Relaxed structures: P4/nmm SrTiN2(001) on I-42m Cu2CdSnTe4(001)

5 cells of SrTiN2(001) on 2 of Cu2CdSnTe4(001), with [2-10] along [110]; the film is strained by +1.4% and +1.4% in the plane and −0.9% along its normal. The learned potential PET-MAD placed the film on the substrate, for up to three pairs of terminations. DFT then relaxed up to 6 Å on each side of the interface, with the rest of the substrate held and the rest of the film rigid, and the same atoms of each slab alone.

The interface (8 Cd, 16 Cu, 60 N, 8 Sn, 30 Sr, 32 Te and 30 Ti atoms), relaxed in r2SCAN+rVV10:
184
Lattice="6.2137 6.2137 0 -6.2137 6.2137 0 0 0 60.48" pbc="T T F"
Te -1.33 1.679 7.439
Te 1.371 4.562 7.44
Cu -3.099 6.241 7.446
Cu 3.115 6.241 7.446
Te -1.33 7.892 7.439
Te 1.371 10.776 7.44
Cd -3.11 9.309 9.148
Cd 3.104 9.309 9.148
Sn -0.005 6.207 9.22
Sn -0.005 12.421 9.22
Te -1.558 4.668 10.955
Te 4.655 4.668 10.955
Te -4.664 7.753 10.956
Te 1.55 7.753 10.956
Cu 0 3.107 12.283
Cu -3.107 6.214 12.283
Cu 3.107 6.214 12.283
Cu 0 9.32 12.283
Te -1.566 1.566 13.617
Te -4.648 4.648 13.617
Te 1.566 4.648 13.617
Te -1.566 7.78 13.617
Cd 0 0 15.37
Sn -3.107 3.107 15.37
Sn 3.107 3.107 15.37
Cd 0 6.214 15.37
Te 1.566 1.566 17.124
Te -1.566 4.648 17.124
Te 4.648 4.648 17.124
Te 1.566 7.78 17.124
Cu 0 3.107 18.458
Cu -3.107 6.214 18.458
Cu 3.107 6.214 18.458
Cu 0 9.32 18.458
Te -1.541 1.541 19.792
Te -4.673 4.673 19.792
Te 1.541 4.673 19.792
Te -1.541 7.755 19.792
Sn 0 0 21.546
Cd -3.107 3.107 21.546
Cd 3.107 3.107 21.546
Sn 0 6.214 21.546
Te 1.541 1.541 23.299
Te -1.541 4.673 23.299
Te 4.673 4.673 23.299
Te 1.541 7.755 23.299
Cu 0 3.107 24.633
Cu -3.107 6.214 24.633
Cu 3.107 6.214 24.633
Cu 0 9.32 24.633
Te -4.647 4.65 25.939
Te -1.565 7.773 25.94
Te -1.537 1.547 25.985
Te 1.537 4.664 25.987
Sn -3.088 3.14 27.705
Sn -3.127 9.281 27.705
Cd -0.031 6.255 27.755
Cd 0.024 12.376 27.752
Cu 0.001 3.105 29.329
Te 1.572 7.821 29.427
Te -1.573 10.811 29.428
Te -1.738 4.776 29.591
Te -4.479 7.64 29.583
Cu -0.009 9.308 30.833
Sr -0.008 3.084 32.573
Sr -3.65 4.317 32.572
Sr 4.906 5.644 32.617
Sr 1.293 6.739 32.611
Sr -2.579 8.065 32.572
N -0.008 9.297 32.689
N 2.452 4.316 32.792
N -1.238 5.578 32.754
N -4.988 6.803 32.754
N 3.747 8.067 32.792
Ti -0.007 9.297 34.541
Ti 2.473 4.316 34.578
Ti -1.244 5.579 34.557
Ti -4.983 6.803 34.557
Ti 3.727 8.065 34.579
N -0.623 1.214 35.228
N 1.859 2.453 35.228
N -1.872 3.715 35.228
N 0.609 4.953 35.229
N -3.114 6.191 35.21
N 3.1 6.191 35.222
N -0.622 7.448 35.194
N 1.841 8.684 35.213
N -1.855 9.911 35.212
N 0.608 11.146 35.193
Ti -0.007 3.084 35.865
Ti -3.735 4.327 35.86
Ti 4.962 5.568 35.864
Ti 1.238 6.814 35.863
Ti -2.493 8.054 35.86
N -0.006 3.083 37.679
N -3.734 4.326 37.679
N 4.965 5.569 37.679
N 1.237 6.811 37.679
N -2.492 8.054 37.679
Sr 2.477 4.327 37.769
Sr -1.251 5.57 37.769
Sr -4.979 6.813 37.769
Sr 3.72 8.056 37.769
Sr -0.008 9.298 37.769
Sr -0.008 3.085 40.259
Sr -3.737 4.328 40.259
N 2.479 4.326 40.35
N -1.249 5.569 40.35
Sr 4.963 5.571 40.259
N -4.977 6.812 40.35
Sr 1.234 6.814 40.259
Sr -2.494 8.056 40.259
N 3.722 8.054 40.35
N -0.006 9.297 40.35
Ti 2.479 4.326 42.173
Ti -1.25 5.569 42.173
Ti -4.978 6.812 42.173
Ti 3.721 8.054 42.173
Ti -0.007 9.297 42.173
N -0.627 1.219 42.827
N 1.858 2.463 42.83
N -1.87 3.705 42.83
N 0.616 4.947 42.827
N -3.113 6.19 42.827
N 3.101 6.191 42.83
N -0.627 7.434 42.83
N 1.858 8.675 42.827
N -1.87 9.918 42.827
N 0.615 11.162 42.83
Ti -0.007 3.084 43.482
Ti -3.735 4.326 43.482
Ti 4.964 5.569 43.482
Ti 1.236 6.812 43.482
Ti -2.493 8.055 43.482
N -0.006 3.083 45.305
N -3.734 4.326 45.305
N 4.965 5.569 45.305
N 1.237 6.811 45.305
N -2.492 8.054 45.305
Sr 2.477 4.327 45.395
Sr -1.251 5.57 45.395
Sr -4.979 6.813 45.395
Sr 3.72 8.056 45.395
Sr -0.008 9.298 45.395
Sr -0.008 3.085 47.885
Sr -3.737 4.328 47.885
Sr 4.963 5.571 47.885
Sr 1.234 6.814 47.885
Sr -2.494 8.056 47.885
N 2.479 4.326 47.976
N -1.249 5.569 47.976
N -4.977 6.812 47.976
N 3.722 8.054 47.976
N -0.006 9.297 47.976
Ti 2.481 4.328 49.798
Ti -1.247 5.57 49.798
Ti -4.976 6.813 49.798
Ti 3.723 8.056 49.798
Ti -0.005 9.299 49.798
N -0.627 1.222 50.444
N 1.858 2.464 50.444
N -1.87 3.706 50.444
N 0.615 4.95 50.444
N -3.113 6.193 50.444
N 3.101 6.192 50.444
N -0.627 7.435 50.444
N 1.858 8.678 50.444
N -1.87 9.921 50.444
N 0.616 11.163 50.444
Ti -0.001 3.087 51.091
Ti -3.729 4.329 51.091
Ti 4.97 5.572 51.091
Ti 1.242 6.815 51.091
Ti -2.487 8.057 51.091
N 0.003 3.083 52.901
N -3.725 4.326 52.901
N 4.974 5.568 52.901
N 1.246 6.811 52.901
N -2.482 8.054 52.901
Sr 2.487 4.333 53.031
Sr -1.241 5.576 53.031
Sr -4.97 6.819 53.031
Sr 3.73 8.062 53.031
Sr 0.001 9.304 53.031

The strained slab of P4/nmm SrTiN2(001) alone (60 N, 30 Sr and 30 Ti atoms), relaxed in r2SCAN+rVV10:
120
Lattice="6.2137 6.2137 0 -6.2137 6.2137 0 0 0 33.6" pbc="T T F"
Sr -0.011 3.085 6.623
Sr -3.739 4.326 6.622
Sr 4.96 5.572 6.623
Sr 1.231 6.812 6.623
Sr -2.496 8.057 6.623
N 2.476 4.325 6.724
N -1.252 5.568 6.724
N -4.98 6.811 6.724
N 3.719 8.054 6.724
N -0.009 9.296 6.724
Ti 2.476 4.326 8.529
Ti -1.252 5.568 8.528
Ti -4.98 6.811 8.528
Ti 3.719 8.054 8.529
Ti -0.01 9.297 8.528
N -0.631 1.219 9.183
N 1.855 2.462 9.183
N -1.874 3.704 9.183
N 0.612 4.947 9.183
N -3.116 6.19 9.183
N 3.097 6.19 9.182
N -0.631 7.432 9.183
N 1.855 8.675 9.183
N -1.874 9.918 9.183
N 0.612 11.161 9.183
Ti -0.01 3.083 9.839
Ti -3.738 4.326 9.839
Ti 4.961 5.568 9.839
Ti 1.233 6.811 9.839
Ti -2.495 8.054 9.839
N -0.009 3.083 11.653
N -3.737 4.325 11.653
Sr 2.474 4.327 11.744
Sr -1.254 5.569 11.744
N 4.962 5.568 11.653
Sr -4.982 6.812 11.744
N 1.234 6.811 11.653
N -2.495 8.053 11.653
Sr 3.717 8.055 11.744
Sr -0.011 9.298 11.744
Sr -0.011 3.085 14.233
Sr -3.739 4.327 14.233
Sr 4.96 5.57 14.233
Sr 1.232 6.813 14.233
Sr -2.497 8.056 14.233
N 2.476 4.326 14.324
N -1.252 5.568 14.324
N -4.98 6.811 14.324
N 3.719 8.054 14.324
N -0.009 9.296 14.324
Ti 2.476 4.326 16.147
Ti -1.252 5.568 16.147
Ti -4.981 6.811 16.147
Ti 3.718 8.054 16.147
Ti -0.01 9.296 16.147
N -0.63 1.218 16.801
N 1.855 2.462 16.804
N -1.873 3.705 16.804
N 0.613 4.947 16.801
N -3.116 6.189 16.801
N 3.098 6.19 16.804
N -0.63 7.433 16.804
N 1.855 8.675 16.801
N -1.873 9.917 16.801
N 0.612 11.161 16.804
Ti -0.01 3.083 17.456
Ti -3.738 4.326 17.456
Ti 4.961 5.568 17.456
Ti 1.233 6.811 17.456
Ti -2.496 8.054 17.456
N -0.009 3.083 19.279
N -3.737 4.325 19.279
N 4.962 5.568 19.279
N 1.234 6.811 19.279
N -2.495 8.053 19.279
Sr 2.474 4.327 19.37
Sr -1.254 5.569 19.37
Sr -4.982 6.812 19.37
Sr 3.717 8.055 19.37
Sr -0.011 9.298 19.37
Sr -0.011 3.085 21.859
Sr -3.739 4.327 21.859
Sr 4.96 5.57 21.859
Sr 1.232 6.813 21.859
Sr -2.497 8.056 21.859
N 2.476 4.326 21.95
N -1.252 5.568 21.95
N -4.98 6.811 21.95
N 3.719 8.054 21.95
N -0.009 9.296 21.95
Ti 2.478 4.327 23.772
Ti -1.25 5.57 23.772
Ti -4.979 6.812 23.772
Ti 3.721 8.055 23.772
Ti -0.008 9.298 23.772
N -0.63 1.221 24.418
N 1.855 2.463 24.418
N -1.873 3.706 24.418
N 0.612 4.949 24.418
N -3.116 6.192 24.418
N 3.098 6.191 24.418
N -0.63 7.434 24.418
N 1.855 8.678 24.418
N -1.873 9.92 24.418
N 0.613 11.162 24.418
Ti -0.004 3.086 25.066
Ti -3.732 4.329 25.066
Ti 4.967 5.571 25.066
Ti 1.239 6.814 25.066
Ti -2.489 8.057 25.066
N 0 3.082 26.875
N -3.728 4.325 26.875
N 4.971 5.568 26.875
N 1.243 6.81 26.875
N -2.485 8.053 26.875
Sr 2.484 4.333 27.005
Sr -1.244 5.575 27.005
Sr -4.972 6.818 27.005
Sr 3.727 8.061 27.005
Sr -0.002 9.303 27.005
